Relaxed surfaces of Ru2NbAl (Fm-3m)

Miller indices refer to the conventional cell with roughly a = 6.2 Å. A slab's termination, or an adsorbate's site, needn't be the most stable one. Unless it was free, the lattice is the bulk crystal's, which may come from another functional.

A (110) slab (7 Al, 7 Nb and 14 Ru atoms), relaxed in r2SCAN:
28
Lattice="4.3516 0 0 0 6.1542 0 0 0 27.8349" pbc="T T F"
Al 0 0 7.304
Nb 0 3.077 7.407
Ru 2.176 1.503 7.517
Ru 2.176 4.651 7.517
Nb 2.176 0 9.542
Ru 0 1.555 9.563
Al 2.176 3.077 9.563
Ru 0 4.599 9.563
Al 0 0 11.746
Nb 0 3.077 11.734
Ru 2.176 1.54 11.752
Ru 2.176 4.614 11.752
Nb 2.176 0 13.917
Ru 0 1.538 13.917
Al 2.176 3.077 13.917
Ru 0 4.616 13.917
Al 0 0 16.088
Ru 2.176 1.54 16.083
Nb 0 3.077 16.101
Ru 2.176 4.614 16.083
Nb 2.176 0 18.293
Ru 0 1.555 18.272
Al 2.176 3.077 18.272
Ru 0 4.599 18.272
Ru 2.176 1.503 20.317
Ru 2.176 4.651 20.317
Nb 0 3.077 20.428
Al 0 0 20.531

A (331) slab (16 Al, 16 Nb and 32 Ru atoms), relaxed in r2SCAN:
64
Lattice="4.3516 0 0 0 18.9684 0 0 0 26.0749" pbc="T T F"
Al 0 18.89 7.541
Ru 0 7.868 7.905
Ru 2.176 17.475 7.939
Nb 0 15.926 8.14
Nb 2.176 6.441 8.25
Ru 0 4.928 8.613
Ru 2.176 14.439 8.595
Al 2.176 3.429 8.724
Al 0 12.947 8.706
Ru 0 2.039 9.19
Ru 2.176 11.513 9.225
Nb 2.176 0.56 9.385
Nb 0 9.984 9.44
Ru 2.176 8.479 9.861
Ru 0 17.928 9.905
Al 2.176 16.476 10.242
Al 0 6.979 10.256
Ru 2.176 5.492 10.597
Ru 0 14.973 10.565
Nb 0 3.964 10.94
Nb 2.176 13.457 10.886
Ru 2.176 2.521 11.299
Ru 0 11.961 11.281
Al 0 0.992 11.605
Al 2.176 10.492 11.604
Ru 0 9 11.95
Ru 2.176 18.483 11.959
Nb 2.176 7.498 12.335
Nb 0 16.988 12.342
Ru 0 6.005 12.697
Ru 2.176 15.47 12.677
Al 0 13.98 13.01
Al 2.176 4.489 13.065
Ru 0 2.999 13.397
Ru 2.176 12.464 13.378
Nb 2.176 1.481 13.733
Nb 0 10.972 13.74
Ru 2.176 9.47 14.125
Ru 0 18.954 14.116
Al 0 7.977 14.471
Al 2.176 17.478 14.469
Ru 2.176 6.508 14.794
Ru 0 15.948 14.776
Nb 2.176 14.505 15.135
Nb 0 5.012 15.189
Ru 2.176 3.497 15.51
Ru 0 12.977 15.478
Al 0 1.993 15.832
Al 2.176 11.49 15.819
Ru 2.176 0.541 16.17
Ru 0 9.99 16.213
Nb 2.176 8.485 16.635
Nb 0 17.909 16.689
Ru 0 6.956 16.85
Ru 2.176 16.43 16.885
Al 2.176 5.523 17.368
Al 0 15.04 17.351
Ru 0 4.03 17.48
Ru 2.176 13.541 17.462
Nb 0 12.028 17.824
Nb 2.176 2.544 17.934
Ru 0 0.994 18.136
Ru 2.176 10.601 18.17
Al 2.176 18.548 18.534

A (111) slab (8 Al, 8 Nb and 16 Ru atoms), relaxed in r2SCAN with the first 14 atoms held:
32
Lattice="4.3516 0 0 0 7.5373 0 0 0 28.9924" pbc="T T F"
Al 0 2.512 11.831
Al 2.176 6.281 11.831
Ru 2.176 1.256 12.72
Ru 0 5.025 12.72
Nb 0 0 13.608
Nb 2.176 3.769 13.608
Ru 0 2.512 14.496
Ru 2.176 6.281 14.496
Al 2.176 1.256 15.384
Al 0 5.025 15.384
Ru 0 0 16.273
Ru 2.176 3.769 16.273
Nb 0 2.512 17.161
Nb 2.176 6.281 17.161
Ru 0 4.994 7.681
Al 2.176 3.73 8.314
Al 0 7.528 8.385
Ru 0 2.51 9.212
Ru 2.176 6.288 9.215
Nb 2.176 1.249 9.945
Nb 0 5.036 10.052
Ru 0 0.007 11.003
Ru 2.176 3.766 10.998
Ru 2.176 1.246 18.071
Ru 0 5.028 18.069
Al 2.176 3.773 18.886
Al 0 0.002 19.044
Ru 0 2.485 19.82
Ru 2.176 6.311 19.79
Nb 2.176 1.202 20.632
Nb 0 5.021 20.648
Ru 2.176 3.708 21.322

A (100) slab (10 Al, 10 Nb and 20 Ru atoms), relaxed in r2SCAN:
40
Lattice="6.1542 0 0 0 6.1542 0 0 0 30.1654" pbc="T T F"
Ru 1.539 1.539 7.659
Ru 1.539 4.616 7.659
Nb 3.035 0 8.893
Al 6.128 0 8.936
Nb 0.042 3.077 8.893
Al 3.104 3.077 8.936
Ru 4.616 1.539 10.439
Ru 4.616 4.616 10.439
Ru 1.539 1.539 10.472
Ru 1.539 4.616 10.472
Nb 0 0 11.996
Al 3.1 0 12.008
Nb 3.077 3.077 11.996
Al 6.131 3.077 12.008
Ru 1.539 1.539 13.541
Ru 4.616 1.539 13.545
Ru 1.539 4.616 13.541
Ru 4.616 4.616 13.545
Al 0.001 0 15.083
Nb 3.071 0 15.083
Nb 0.006 3.077 15.083
Al 3.076 3.077 15.083
Ru 1.539 1.539 16.624
Ru 4.616 1.539 16.62
Ru 1.539 4.616 16.624
Ru 4.616 4.616 16.62
Nb 0 0 18.169
Al 3.1 0 18.157
Nb 3.077 3.077 18.169
Al 6.131 3.077 18.157
Ru 1.539 1.539 19.693
Ru 4.616 1.539 19.727
Ru 1.539 4.616 19.693
Ru 4.616 4.616 19.727
Al 6.128 0 21.229
Al 3.104 3.077 21.229
Nb 3.035 0 21.272
Nb 0.042 3.077 21.272
Ru 1.539 1.539 22.507
Ru 1.539 4.616 22.507

A (211) slab (9 Al, 9 Nb and 18 Ru atoms), relaxed in r2SCAN:
36
Lattice="4.3516 0 0 0 10.6593 0 0 0 24.8297" pbc="T T F"
Al 2.176 3.6 7.461
Nb 2.176 9.029 7.517
Ru 2.176 0.943 7.585
Ru 2.176 6.178 7.591
Al 0 0.039 8.565
Nb 0 5.322 8.556
Ru 0 8.063 8.619
Ru 0 2.687 8.661
Nb 2.176 1.811 9.892
Ru 2.176 4.451 9.95
Al 2.176 7.092 9.912
Ru 2.176 9.761 9.888
Al 0 3.552 11.147
Ru 0 6.214 11.141
Nb 0 8.876 11.146
Ru 0 0.873 11.177
Al 2.176 0 12.415
Ru 2.176 2.656 12.439
Nb 2.176 5.33 12.415
Ru 2.176 8.003 12.39
Nb 0 1.784 13.683
Ru 0 4.445 13.689
Al 0 7.107 13.683
Ru 0 9.786 13.653
Ru 2.176 0.898 14.942
Al 2.176 3.568 14.918
Ru 2.176 6.208 14.88
Nb 2.176 8.849 14.938
Ru 0 2.596 16.211
Ru 0 7.972 16.169
Nb 0 5.338 16.274
Al 0 10.62 16.265
Ru 2.176 4.481 17.239
Ru 2.176 9.716 17.245
Nb 2.176 1.63 17.313
Al 2.176 7.059 17.369

A (210) slab (16 Al, 16 Nb and 32 Ru atoms), relaxed in r2SCAN:
64
Lattice="6.1542 0 0 0 13.7611 0 0 0 25.7889" pbc="T T F"
Al 0 4.01 7.497
Nb 3.077 3.985 7.523
Ru 1.531 2.114 8.219
Ru 4.623 2.114 8.219
Ru 1.572 8.904 8.286
Ru 4.582 8.904 8.286
Al 3.077 6.908 8.746
Nb 0 7.015 8.713
Al 0 13.751 8.661
Nb 3.077 13.716 8.792
Ru 1.552 4.867 9.408
Ru 4.602 4.867 9.408
Ru 1.487 11.749 9.505
Ru 4.668 11.749 9.505
Nb 3.077 9.698 10.107
Nb 0 2.747 10.164
Al 3.077 2.77 10.185
Al 0 9.654 10.159
Ru 1.555 0.678 10.824
Ru 4.599 0.678 10.824
Ru 1.525 7.552 10.823
Ru 4.629 7.552 10.823
Al 0 5.501 11.514
Nb 3.077 5.525 11.505
Nb 0 12.385 11.484
Al 3.077 12.362 11.504
Ru 1.54 3.447 12.218
Ru 4.614 3.447 12.218
Ru 1.536 10.312 12.224
Ru 4.618 10.312 12.224
Al 0 1.366 12.906
Nb 3.077 1.363 12.906
Nb 0 8.27 12.883
Al 3.077 8.266 12.883
Ru 1.537 6.186 13.571
Ru 4.617 6.186 13.571
Ru 1.541 13.081 13.564
Ru 4.613 13.081 13.564
Nb 0 4.107 14.284
Al 3.077 4.131 14.275
Al 0 11.031 14.285
Nb 3.077 11.009 14.305
Ru 1.552 2.08 14.966
Ru 4.602 2.08 14.966
Ru 1.522 8.954 14.965
Ru 4.632 8.954 14.965
Al 0 6.863 15.604
Nb 3.077 6.886 15.625
Al 3.077 13.74 15.63
Nb 0 13.696 15.682
Ru 1.59 11.645 16.283
Ru 4.564 11.645 16.283
Ru 1.525 4.765 16.381
Ru 4.63 4.765 16.381
Al 0 2.725 17.042
Nb 0 9.678 16.997
Nb 3.077 2.618 17.076
Al 3.077 9.642 17.127
Ru 1.505 0.729 17.503
Ru 4.649 0.729 17.503
Ru 1.546 7.519 17.57
Ru 4.608 7.519 17.57
Nb 0 5.648 18.266
Al 3.077 5.623 18.292
